Relaxed crystal structures

ZnO2 (Pa-3), relaxed in r2SCANh:
{"group": "Pa-3", "cell": {"a": 4.86}, "sites": [["Zn", "4a", 0, 0, 0], ["O", "8c", 0.4129, 0.4129, 0.4129]]}

Zn7Sn(O2)8 (R-3), relaxed in r2SCANh:
{"group": "R-3", "cell": {"a": 7.015, "c": 17.218}, "sites": [["Zn", "3a", 0, 0, 0], ["Zn", "9d", 0.5, 0, 0.5], ["Zn", "9e", 0.5, 0, 0], ["Sn", "3b", 0, 0, 0.5], ["O", "6c", 0, 0, 0.2086], ["O", "6c", 0, 0, 0.2945], ["O", "18f", 0.0294, 0.4119, 0.2427], ["O", "18f", 0.0522, 0.2705, 0.0691]]}

Zn8(SO)(O2)7 (R3), relaxed in r2SCANh:
{"group": "R3", "cell": {"a": 6.993, "c": 17.057}, "sites": [["Zn", "3a", 0, 0, 0], ["Zn", "3a", 0, 0, 0.4982], ["Zn", "9b", 0.0012, 0.5004, 0.499], ["Zn", "9b", 0.1759, 0.3525, 0.3348], ["S", "3a", 0, 0, 0.2937], ["O", "3a", 0, 0, 0.1977], ["O", "3a", 0, 0, 0.7074], ["O", "3a", 0, 0, 0.7934], ["O", "9b", 0.0481, 0.7771, 0.0698], ["O", "9b", 0.0517, 0.7768, 0.566], ["O", "9b", 0.1099, 0.3862, 0.0994], ["O", "9b", 0.1127, 0.3917, 0.5964]]}

HgZn7(O2)8 (R-3), relaxed in r2SCANh:
{"group": "R-3", "cell": {"a": 6.971, "c": 17.131}, "sites": [["Hg", "3a", 0, 0, 0], ["Zn", "3b", 0, 0, 0.5], ["Zn", "9d", 0.5, 0, 0.5], ["Zn", "9e", 0.5, 0, 0], ["O", "6c", 0, 0, 0.2057], ["O", "6c", 0, 0, 0.2919], ["O", "18f", 0.0354, 0.4195, 0.7413], ["O", "18f", 0.0501, 0.271, 0.5688]]}

Zn8(TeO)(O2)7 (R3), relaxed in r2SCANh:
{"group": "R3", "cell": {"a": 7.16, "c": 17.436}, "sites": [["Zn", "3a", 0, 0, 0], ["Zn", "3a", 0, 0, 0.4983], ["Zn", "9b", 0.0065, 0.4918, 0.9981], ["Zn", "9b", 0.0474, 0.5754, 0.499], ["Te", "3a", 0, 0, 0.19], ["O", "3a", 0, 0, 0.3015], ["O", "3a", 0, 0, 0.7047], ["O", "3a", 0, 0, 0.7893], ["O", "9b", 0.0458, 0.2671, 0.5692], ["O", "9b", 0.048, 0.4588, 0.7268], ["O", "9b", 0.1135, 0.7015, 0.0901], ["O", "9b", 0.1191, 0.7326, 0.6007]]}

PbZn7(O2)8 (R-3), relaxed in r2SCANh:
{"group": "R-3", "cell": {"a": 7.036, "c": 17.267}, "sites": [["Pb", "3a", 0, 0, 0], ["Zn", "3b", 0, 0, 0.5], ["Zn", "9d", 0.5, 0, 0.5], ["Zn", "9e", 0.5, 0, 0], ["O", "6c", 0, 0, 0.2051], ["O", "6c", 0, 0, 0.2908], ["O", "18f", 0.0239, 0.4039, 0.7442], ["O", "18f", 0.0551, 0.2712, 0.5695]]}

CdZn7(O2)8 (R-3), relaxed in r2SCANh:
{"group": "R-3", "cell": {"a": 6.945, "c": 17.051}, "sites": [["Cd", "3a", 0, 0, 0], ["Zn", "3b", 0, 0, 0.5], ["Zn", "9d", 0.5, 0, 0.5], ["Zn", "9e", 0.5, 0, 0], ["O", "6c", 0, 0, 0.2059], ["O", "6c", 0, 0, 0.2923], ["O", "18f", 0.0419, 0.4251, 0.7397], ["O", "18f", 0.0505, 0.2725, 0.5689]]}

CaZn7(O2)8 (R-3), relaxed in r2SCANh:
{"group": "R-3", "cell": {"a": 6.962, "c": 17.07}, "sites": [["Ca", "3a", 0, 0, 0], ["Zn", "3b", 0, 0, 0.5], ["Zn", "9d", 0.5, 0, 0.5], ["Zn", "9e", 0.5, 0, 0], ["O", "6c", 0, 0, 0.2057], ["O", "6c", 0, 0, 0.2921], ["O", "18f", 0.0393, 0.4194, 0.7404], ["O", "18f", 0.0535, 0.274, 0.5695]]}

MgZn7(O2)8 (R-3), relaxed in r2SCANh:
{"group": "R-3", "cell": {"a": 6.868, "c": 16.804}, "sites": [["Mg", "3a", 0, 0, 0], ["Zn", "3b", 0, 0, 0.5], ["Zn", "9d", 0.5, 0, 0.5], ["Zn", "9e", 0.5, 0, 0], ["O", "6c", 0, 0, 0.2065], ["O", "6c", 0, 0, 0.2937], ["O", "18f", 0.0497, 0.2731, 0.0683], ["O", "18f", 0.0515, 0.2759, 0.5689]]}
